Relaxed structures from a DFT study of self-trapped holes (a peroxide at charge +2) in amorphous In-Ga-Zn oxide (In:Ga:Zn = 10:1:1)

They can include metastable forms and reference structures, such as a clean host or a free molecule. Learned potentials proposed many of the starting structures, and made any amorphous part.

A periodic cell (Ga6In60O105Zn6, charge +2), relaxed in r2SCAN:
177
Lattice="13.3139 0 0 0 13.3139 0 0 0 13.3139" pbc="T T T"
O 12.472 2.236 0.076
Zn 10.787 5.729 0.145
O 1.86 7.741 0.085
In 13.05 7.858 0.107
O 8.693 10.71 0.184
In 6.323 3.277 0.253
O 2.406 4.861 0.304
In 6.312 6.718 0.278
O 1.886 2.358 0.491
In 6.812 9.644 0.621
O 12.697 5.691 0.719
In 10.282 9.594 0.75
In 2.999 9.678 0.949
O 6.196 11.637 0.873
In 8.184 12.658 0.947
O 10.065 0.262 1.006
O 4.913 8.498 0.974
O 4.665 2.299 1.073
In 13.027 11.473 1.064
O 4.863 5.508 1.231
In 0.469 1.181 1.389
In 3.078 6.58 1.419
O 9.559 3.169 1.644
Ga 8.468 4.708 1.676
In 2.969 3.416 1.949
O 1.367 10.663 1.892
O 10.005 5.803 1.969
O 11.397 10.82 2.188
O 6.943 0.488 2.347
O 6.944 3.641 2.296
O 7.458 6.283 2.315
O 12.798 8.046 2.371
O 12.857 13.117 2.493
O 2.771 8.266 2.602
In 5.26 12.248 2.585
O 9.583 9.012 2.707
In 11.981 5.745 2.807
O 6.753 9.321 2.828
O 3.801 10.736 2.776
In 5.631 2.078 3.012
O 2.014 5.331 2.992
In 10.8 12.798 2.964
O 12.058 3.548 3.075
O 4.16 0.573 3.161
In 5.837 5.291 3.242
O 1.577 2.099 3.276
Ga 10.305 2.9 3.285
In 4.817 8.743 3.332
O 8.864 11.91 3.282
In 8.93 7.181 3.433
O 4.258 3.77 3.526
O 0.713 5.795 3.517
In 11.494 9.23 3.591
Ga 2.081 10.981 3.567
In 1.114 7.991 3.77
O 4.523 6.734 3.949
O 9.961 1.235 3.999
Ga 2.754 0.928 4.229
O 10.985 7.013 4.234
In 7.995 10.221 4.225
In 7.834 0.173 4.319
O 6.32 11.857 4.391
O 1.877 12.606 4.456
In 0.183 3.183 4.572
O 9.504 4.005 4.556
O 1.067 9.889 4.704
O 6.67 1.927 4.829
In 3.298 5.396 4.967
O 11.494 12.437 4.979
O 6.787 5.289 5.101
Zn 7.705 3.613 5.24
O 8.542 8.328 5.247
O 4.423 9.568 5.22
O 1.93 7.152 5.527
In 0.102 12.802 5.503
O 1.646 4.275 5.607
O 11.53 9.462 5.629
O 12.331 4.595 5.713
O 3.405 1.52 5.795
O 12.94 1.559 5.86
In 10.576 0.696 6.075
Ga 10.568 4.301 6.078
In 10.573 7.661 6.233
In 5.336 11.23 6.156
O 8.627 0.027 6.259
O 4.324 4.098 6.402
In 5.369 1.903 6.543
In 0.498 5.856 6.554
In 3.221 8.627 6.597
O 7.328 10.49 6.553
Zn 2.696 3.046 6.733
O 9.901 5.772 6.877
In 13.136 9.672 6.907
O 10.309 2.696 7.009
In 5.851 5.36 7.007
O 7.002 3.316 7.141
O 5.796 13.117 7.128
O 4.216 6.942 7.26
O 12.54 7.418 7.275
In 7.574 8.537 7.275
O 0.348 11.735 7.294
O 1.645 9.265 7.802
O 4.183 10.477 7.789
In 12.602 2.241 7.919
In 7.786 12.324 7.859
O 11.422 0.391 8.004
O 7.253 6.534 7.991
O 9.543 8.281 8.018
O 1.394 2.886 8.083
In 8.565 2.715 8.338
O 1.594 6.057 8.319
O 2.809 13.126 8.383
O 4.509 1.898 8.526
In 2.235 11.169 8.507
O 12.433 4.147 8.764
In 9.275 6.175 8.801
Ga 3.357 6.57 8.926
Zn 12.91 12.615 8.93
O 12.089 9.636 8.966
Zn 10.137 9.83 9.016
In 4.808 13.116 9.092
O 8.508 0.817 9.201
O 4.91 5.37 9.198
O 9.249 11.518 9.17
O 6.766 8.821 9.255
In 2.23 1.519 9.418
In 12.503 7.557 9.377
O 9.506 4.151 9.537
O 6.516 11.825 9.497
O 0.099 1.139 9.643
In 1.164 4.479 9.621
Zn 10.277 13.253 9.604
In 5.158 10.022 9.74
In 5.008 3.359 9.85
O 3.849 8.258 9.833
In 6.162 6.957 9.99
O 7.086 3.128 10.066
O 10.836 6.661 10.213
O 0.947 11.386 10.202
O 2.876 3.485 10.4
O 3.951 11.604 10.455
In 11.375 3.896 10.551
O 11.726 12.35 10.643
O 2.442 6.205 10.684
O 8.104 6.319 10.665
In 7.381 1.16 10.967
O 9.776 9.603 10.994
In 12.529 10.381 10.957
In 8.144 10.96 11.035
O 5.308 0.735 11.112
O 0.151 8.282 11.111
O 10.848 1.799 11.17
O 13.276 4.356 11.313
In 2.307 8.244 11.326
O 2.224 0.846 11.353
In 8.326 4.29 11.383
In 12.686 0.77 11.584
In 9.389 7.693 11.626
O 5.259 6.432 11.812
O 6.256 10.208 11.762
In 2.24 12.098 11.791
In 3.646 5.052 11.913
O 4.918 3.371 12.008
O 7.679 12.763 12.1
In 5.427 12.12 12.183
O 10.264 4.313 12.321
O 2.557 10.089 12.32
In 3.7 1.514 12.63
O 8.036 2.364 12.58
O 12.319 9.973 13.038
O 0.43 12.897 13.019
O 7.877 8.005 13.131
In 10.202 2.13 13.245
In 0.446 4.021 13.239
O 10.87 7.697 13.176
O 3.731 12.757 13.241
O 7.598 4.965 13.283

A periodic cell (Ga6In60O105Zn6, charge +2), relaxed in HSE06:
177
Lattice="13.3139 0 0 0 13.3139 0 0 0 13.3139" pbc="T T T"
O 12.475 2.265 0.102
Zn 10.793 5.749 0.14
O 1.829 7.732 0.074
In 13.032 7.879 0.12
In 6.323 3.28 0.238
O 2.417 4.841 0.288
In 6.282 6.727 0.255
O 8.685 10.704 0.265
O 1.889 2.351 0.491
In 6.811 9.66 0.632
O 12.7 5.705 0.715
In 10.287 9.611 0.775
In 3.015 9.691 0.944
O 6.192 11.654 0.876
In 8.177 12.66 0.931
O 10.037 0.272 1.028
O 4.921 8.549 0.96
O 4.677 2.298 1.062
In 13.035 11.478 1.057
O 4.853 5.573 1.252
In 0.466 1.184 1.368
In 3.037 6.57 1.393
O 9.556 3.183 1.668
Ga 8.46 4.719 1.674
In 2.972 3.394 1.935
O 1.391 10.7 1.864
O 10.015 5.803 1.964
O 11.416 10.82 2.193
O 6.921 3.648 2.274
O 7.48 6.273 2.345
O 6.957 0.472 2.365
O 12.806 8.068 2.375
O 12.833 13.128 2.442
O 2.783 8.257 2.573
In 5.273 12.242 2.604
O 9.613 9.002 2.717
In 11.987 5.75 2.8
O 6.74 9.336 2.845
O 3.804 10.744 2.775
In 5.646 2.077 3.003
O 1.988 5.341 2.962
In 10.796 12.796 2.973
O 12.049 3.58 3.121
O 4.176 0.577 3.158
In 5.837 5.307 3.239
O 1.578 2.102 3.276
Ga 10.299 2.915 3.311
In 4.81 8.741 3.329
In 8.958 7.18 3.43
O 8.886 11.894 3.358
O 4.255 3.78 3.491
O 0.73 5.838 3.471
Ga 2.082 11.001 3.55
In 11.509 9.231 3.594
In 1.139 8.006 3.758
O 9.977 1.239 4.006
O 4.533 6.742 3.98
Ga 2.766 0.937 4.221
O 10.998 6.999 4.238
In 7.991 10.207 4.238
In 7.83 0.158 4.329
O 6.311 11.857 4.408
O 1.865 12.625 4.443
In 0.179 3.178 4.585
O 9.506 3.998 4.596
O 1.071 9.895 4.658
O 6.66 1.913 4.829
In 3.29 5.374 4.919
O 11.518 12.47 4.979
O 6.755 5.262 5.105
O 8.554 8.318 5.242
O 4.402 9.57 5.213
Zn 7.695 3.604 5.262
O 1.934 7.146 5.515
In 0.112 12.817 5.516
O 1.643 4.282 5.577
O 11.562 9.431 5.626
O 3.421 1.536 5.784
O 12.354 4.57 5.777
O 12.967 1.562 5.872
In 10.569 0.698 6.075
Ga 10.582 4.292 6.107
In 10.581 7.65 6.233
In 5.335 11.206 6.16
O 8.63 0.021 6.26
O 4.304 4.136 6.389
In 5.373 1.881 6.55
O 7.315 10.459 6.545
In 0.517 5.866 6.555
In 3.228 8.607 6.585
Zn 2.696 3.065 6.723
O 9.941 5.773 6.907
In 13.13 9.673 6.924
O 10.288 2.684 7.019
In 5.831 5.373 6.997
O 5.791 13.097 7.133
O 6.99 3.292 7.158
O 4.25 6.988 7.314
O 12.554 7.415 7.311
In 7.577 8.518 7.277
O 0.353 11.733 7.285
O 1.653 9.287 7.752
O 4.183 10.48 7.79
In 7.771 12.315 7.832
In 12.623 2.224 7.923
O 11.443 0.395 7.988
O 7.264 6.514 7.977
O 9.54 8.279 8.001
O 1.403 2.862 8.085
O 1.639 5.989 8.294
In 8.559 2.721 8.356
O 2.827 13.121 8.401
O 4.537 1.886 8.536
In 2.244 11.172 8.475
O 12.429 4.087 8.805
In 9.274 6.171 8.811
Ga 3.355 6.571 8.94
Zn 12.928 12.617 8.928
O 12.081 9.659 8.98
Zn 10.124 9.821 9.026
O 9.237 11.518 9.118
In 4.821 13.104 9.104
O 8.512 0.827 9.214
O 4.911 5.359 9.2
O 6.712 8.785 9.233
In 2.238 1.513 9.419
In 12.444 7.59 9.395
O 6.522 11.793 9.469
Zn 10.273 13.206 9.545
O 9.512 4.149 9.553
In 1.157 4.461 9.618
O 0.109 1.132 9.665
In 5.13 9.997 9.741
In 5.022 3.351 9.846
O 3.793 8.276 9.852
In 6.168 6.923 9.977
O 7.093 3.132 10.094
O 10.789 6.72 10.222
O 0.978 11.387 10.183
O 2.884 3.49 10.378
O 3.976 11.6 10.464
In 11.377 3.845 10.578
O 11.733 12.333 10.62
O 2.428 6.206 10.683
O 8.097 6.316 10.668
In 7.404 1.163 10.982
O 9.659 9.609 10.97
In 12.586 10.397 10.956
In 8.081 10.977 10.959
O 5.347 0.715 11.112
O 0.138 8.296 11.098
O 10.856 1.8 11.229
O 2.284 0.836 11.337
O 13.278 4.35 11.315
In 2.281 8.242 11.334
In 8.336 4.298 11.392
In 12.657 0.746 11.58
In 9.341 7.719 11.64
O 5.247 6.411 11.794
O 6.247 10.221 11.757
In 2.265 12.097 11.774
In 3.633 5.037 11.881
O 4.91 3.363 12.003
O 7.7 12.748 12.086
In 5.432 12.118 12.187
O 10.262 4.323 12.323
O 2.516 10.089 12.331
In 3.72 1.501 12.632
O 8.038 2.369 12.592
O 12.319 9.991 13.027
O 0.416 12.902 12.992
O 7.835 8.004 13.137
In 0.447 4.03 13.234
O 10.851 7.729 13.167
O 3.738 12.754 13.223
In 10.203 2.139 13.284
O 7.583 4.971 13.283

A periodic cell (Ga6In60O105Zn6, charge +1, net moment 1 μB), relaxed in r2SCAN:
177
Lattice="13.3139 0 0 0 13.3139 0 0 0 13.3139" pbc="T T T"
O 12.491 2.22 0.071
O 2.414 4.858 0.149
Zn 10.799 5.725 0.146
O 1.862 7.742 0.055
In 13.052 7.86 0.09
In 6.279 3.339 0.241
O 8.706 10.7 0.187
In 6.282 6.724 0.26
O 1.907 2.375 0.512
In 6.828 9.642 0.61
O 12.71 5.671 0.749
In 10.303 9.588 0.739
In 3.005 9.624 0.928
O 6.202 11.629 0.863
In 8.191 12.644 0.94
O 10.07 0.25 0.999
O 4.951 8.506 0.954
In 13.053 11.461 1.049
O 4.655 2.316 1.064
O 4.873 5.487 1.223
In 0.507 1.161 1.377
In 3.014 6.501 1.393
O 9.608 3.183 1.644
Ga 8.484 4.708 1.655
O 1.392 10.646 1.867
In 2.961 3.496 1.974
O 10.001 5.823 1.968
O 11.429 10.801 2.178
O 6.958 0.473 2.335
O 6.982 3.63 2.272
O 7.444 6.28 2.273
O 12.816 8.017 2.307
O 12.87 13.104 2.481
O 2.789 8.225 2.589
In 5.265 12.225 2.576
O 9.619 9.016 2.698
O 3.826 10.698 2.731
In 11.987 5.788 2.797
O 6.798 9.277 2.833
O 2.099 5.286 2.85
In 10.812 12.777 2.946
In 5.652 2.059 2.98
O 12.071 3.613 3.135
O 4.194 0.541 3.187
In 5.862 5.268 3.238
O 1.577 2.026 3.268
Ga 10.326 2.911 3.295
In 4.837 8.707 3.309
O 8.868 11.903 3.254
In 8.835 7.236 3.406
O 4.35 3.703 3.532
In 11.543 9.212 3.582
Ga 2.115 10.91 3.55
In 1.135 7.896 3.779
O 10.006 1.228 3.99
O 4.64 6.744 4.026
Ga 2.762 0.887 4.224
O 10.862 7.065 4.223
In 7.988 10.242 4.242
In 7.85 0.169 4.301
O 6.337 11.843 4.379
O 13.105 6.368 4.48
O 1.921 12.536 4.454
In 0.165 3.054 4.576
O 9.525 3.996 4.57
In 3.226 5.346 4.734
O 1.052 9.834 4.655
O 6.692 1.911 4.818
O 11.477 12.357 4.953
O 6.867 5.294 5.078
O 8.517 8.343 5.247
O 4.396 9.617 5.17
Zn 7.716 3.591 5.251
In 0.104 12.685 5.441
O 1.596 4.253 5.478
O 2.09 7.092 5.499
O 11.553 9.432 5.627
O 12.94 1.408 5.819
O 3.381 1.546 5.782
In 10.595 0.641 6.068
O 12.368 4.127 6.102
Ga 10.547 4.217 6.124
In 5.331 11.238 6.146
In 10.572 7.658 6.243
O 8.652 13.254 6.221
O 4.275 4.183 6.322
In 5.344 1.907 6.508
In 0.459 5.805 6.483
In 3.259 8.603 6.547
O 7.312 10.48 6.556
Zn 2.686 3.129 6.684
In 5.814 5.411 6.923
O 9.968 5.748 6.884
In 13.144 9.615 6.923
O 10.16 2.621 7.007
O 6.936 3.319 7.135
O 5.796 13.123 7.113
O 12.544 7.38 7.315
In 7.553 8.524 7.275
O 0.339 11.693 7.282
O 4.383 7.091 7.367
In 12.6 2.331 7.807
O 1.677 9.236 7.766
O 4.192 10.492 7.782
In 7.786 12.32 7.851
O 11.427 0.426 7.999
O 1.386 2.899 8.023
O 7.263 6.506 7.963
O 9.532 8.271 8.009
O 1.682 5.962 8.186
In 8.496 2.709 8.349
O 2.802 13.115 8.378
O 4.49 1.89 8.494
In 2.231 11.154 8.473
O 12.422 4.155 8.831
In 9.267 6.146 8.792
Ga 3.355 6.584 8.887
Zn 12.917 12.664 8.881
O 12.079 9.625 8.962
Zn 10.127 9.825 9.008
In 4.805 13.112 9.079
O 8.483 0.803 9.207
O 4.884 5.356 9.188
O 9.264 11.528 9.154
O 6.771 8.811 9.254
In 2.214 1.533 9.373
In 12.451 7.545 9.399
O 9.502 4.128 9.541
O 6.519 11.807 9.478
O 0.089 1.183 9.606
In 1.145 4.499 9.592
Zn 10.285 13.281 9.593
In 5.153 10.012 9.734
In 5.005 3.344 9.809
In 6.149 6.936 9.945
O 3.841 8.279 9.853
O 7.077 3.125 10.064
O 10.79 6.667 10.227
O 0.968 11.382 10.18
O 2.862 3.487 10.345
O 3.968 11.611 10.459
In 11.377 3.848 10.578
O 2.397 6.231 10.603
O 8.084 6.305 10.647
O 11.752 12.366 10.612
In 12.544 10.402 10.932
In 7.376 1.166 10.984
O 9.745 9.599 10.977
In 8.13 10.965 11.001
O 5.309 0.733 11.084
O 0.135 8.284 11.103
O 10.844 1.77 11.182
O 2.212 0.863 11.327
O 13.277 4.376 11.322
In 2.294 8.258 11.305
In 8.33 4.287 11.381
In 12.723 0.78 11.559
In 9.36 7.691 11.618
In 3.637 5.065 11.805
O 5.251 6.433 11.78
O 6.257 10.214 11.755
In 2.255 12.108 11.772
O 4.904 3.369 11.968
O 7.682 12.757 12.096
In 5.425 12.127 12.176
O 10.268 4.301 12.331
O 2.549 10.099 12.314
In 3.68 1.545 12.623
O 8.025 2.378 12.587
O 12.316 9.986 13.011
O 0.449 12.891 13.005
O 7.872 7.993 13.124
In 10.207 2.116 13.249
In 0.471 4.014 13.234
O 10.874 7.689 13.15
O 3.735 12.788 13.225
O 7.605 4.981 13.265

A periodic cell (Ga6In60O105Zn6, charge +1, net moment 1 μB), relaxed in HSE06:
177
Lattice="13.3139 0 0 0 13.3139 0 0 0 13.3139" pbc="T T T"
O 12.499 2.25 0.094
O 2.42 4.852 0.138
Zn 10.807 5.745 0.137
O 1.838 7.735 0.053
In 13.042 7.881 0.102
In 6.287 3.33 0.227
In 6.259 6.729 0.243
O 8.701 10.694 0.253
O 1.914 2.375 0.521
In 6.826 9.653 0.615
O 12.714 5.683 0.752
In 10.311 9.606 0.753
O 4.952 8.543 0.945
In 3.012 9.632 0.926
O 6.201 11.642 0.867
In 8.186 12.644 0.928
O 10.044 0.261 1.021
In 13.057 11.473 1.038
O 4.671 2.316 1.055
O 4.865 5.535 1.23
In 0.504 1.175 1.365
In 2.99 6.493 1.389
O 9.609 3.196 1.661
Ga 8.474 4.715 1.652
O 1.412 10.69 1.837
In 2.967 3.488 1.973
O 10.006 5.825 1.958
O 11.447 10.801 2.181
O 6.967 3.631 2.252
O 7.462 6.268 2.302
O 12.828 8.033 2.311
O 6.97 0.454 2.352
O 12.845 13.119 2.427
O 2.786 8.223 2.565
In 5.277 12.214 2.594
O 9.644 9.001 2.691
O 3.825 10.704 2.742
O 2.105 5.267 2.836
In 11.975 5.773 2.783
O 6.78 9.3 2.839
In 5.663 2.054 2.974
In 10.81 12.775 2.957
O 4.205 0.538 3.178
O 12.06 3.628 3.17
In 5.857 5.272 3.235
O 1.573 2.032 3.275
Ga 10.316 2.918 3.317
In 4.83 8.707 3.304
O 8.889 11.887 3.321
In 8.869 7.234 3.396
O 4.359 3.699 3.506
Ga 2.108 10.944 3.528
In 11.545 9.206 3.578
In 1.143 7.934 3.769
O 10.016 1.23 3.997
O 4.627 6.745 4.008
Ga 2.776 0.902 4.216
O 10.896 7.048 4.232
In 7.977 10.229 4.249
In 7.845 0.151 4.312
O 6.328 11.837 4.397
O 1.904 12.564 4.441
O 13.092 6.381 4.464
In 0.166 3.067 4.587
O 9.52 3.989 4.599
O 1.059 9.855 4.615
In 3.218 5.348 4.716
O 6.684 1.889 4.818
O 11.505 12.401 4.957
O 6.825 5.266 5.086
O 8.527 8.335 5.231
O 4.409 9.588 5.181
Zn 7.7 3.582 5.269
O 1.585 4.271 5.472
O 2.066 7.095 5.474
In 0.117 12.717 5.464
O 11.575 9.413 5.617
O 12.97 1.432 5.834
O 3.408 1.556 5.772
In 10.584 0.653 6.07
O 12.373 4.148 6.116
Ga 10.553 4.215 6.144
In 10.574 7.653 6.238
In 5.334 11.205 6.154
O 8.655 13.251 6.226
O 4.245 4.231 6.309
In 5.358 1.864 6.52
In 0.467 5.816 6.492
In 3.252 8.577 6.531
O 7.307 10.452 6.551
Zn 2.691 3.138 6.673
In 5.793 5.414 6.92
O 9.991 5.753 6.904
In 13.128 9.626 6.936
O 10.138 2.619 7.009
O 6.924 3.285 7.15
O 5.794 13.094 7.122
O 12.548 7.385 7.332
In 7.556 8.506 7.271
O 0.342 11.698 7.277
O 4.362 7.091 7.388
O 1.678 9.265 7.708
In 12.631 2.314 7.816
O 4.19 10.499 7.788
In 7.777 12.308 7.829
O 7.266 6.491 7.947
O 11.45 0.439 7.983
O 1.404 2.879 8.032
O 9.527 8.272 7.989
O 1.668 5.949 8.202
In 8.493 2.713 8.364
In 2.239 11.158 8.443
O 2.82 13.11 8.398
O 4.521 1.875 8.508
In 9.27 6.146 8.796
O 12.425 4.094 8.86
Ga 3.343 6.583 8.903
Zn 12.938 12.668 8.886
O 12.076 9.639 8.975
Zn 10.118 9.813 9.019
O 9.256 11.524 9.112
In 4.817 13.097 9.095
O 8.491 0.811 9.218
O 4.886 5.347 9.187
O 6.716 8.776 9.229
In 2.229 1.528 9.381
In 12.425 7.568 9.405
O 6.528 11.777 9.455
Zn 10.283 13.232 9.535
O 0.108 1.171 9.635
O 9.508 4.13 9.55
In 1.145 4.482 9.596
In 5.128 9.99 9.735
In 5.018 3.34 9.809
In 6.158 6.904 9.933
O 3.785 8.297 9.858
O 7.085 3.128 10.084
O 10.761 6.721 10.219
O 1 11.38 10.165
O 2.872 3.494 10.329
O 3.995 11.605 10.472
In 11.38 3.813 10.597
O 2.4 6.226 10.612
O 8.085 6.304 10.644
O 11.76 12.348 10.592
In 12.601 10.411 10.929
In 8.08 10.981 10.943
In 7.399 1.166 10.994
O 9.645 9.601 10.956
O 5.352 0.71 11.086
O 0.132 8.294 11.09
O 10.857 1.777 11.237
O 2.281 0.853 11.316
O 13.276 4.378 11.323
In 2.277 8.251 11.317
In 8.339 4.293 11.386
In 12.695 0.758 11.558
In 9.325 7.71 11.627
In 3.636 5.052 11.794
O 5.247 6.42 11.762
O 6.253 10.224 11.752
In 2.28 12.107 11.76
O 4.904 3.36 11.964
O 7.704 12.745 12.087
In 5.432 12.124 12.181
O 10.266 4.316 12.326
O 2.519 10.097 12.323
In 3.698 1.532 12.637
O 8.034 2.382 12.591
O 12.32 10.003 12.999
O 0.439 12.901 12.979
O 10.864 7.719 13.139
O 7.837 7.99 13.125
In 0.478 4.026 13.227
O 3.745 12.782 13.212
In 10.213 2.125 13.282
O 7.591 4.982 13.263
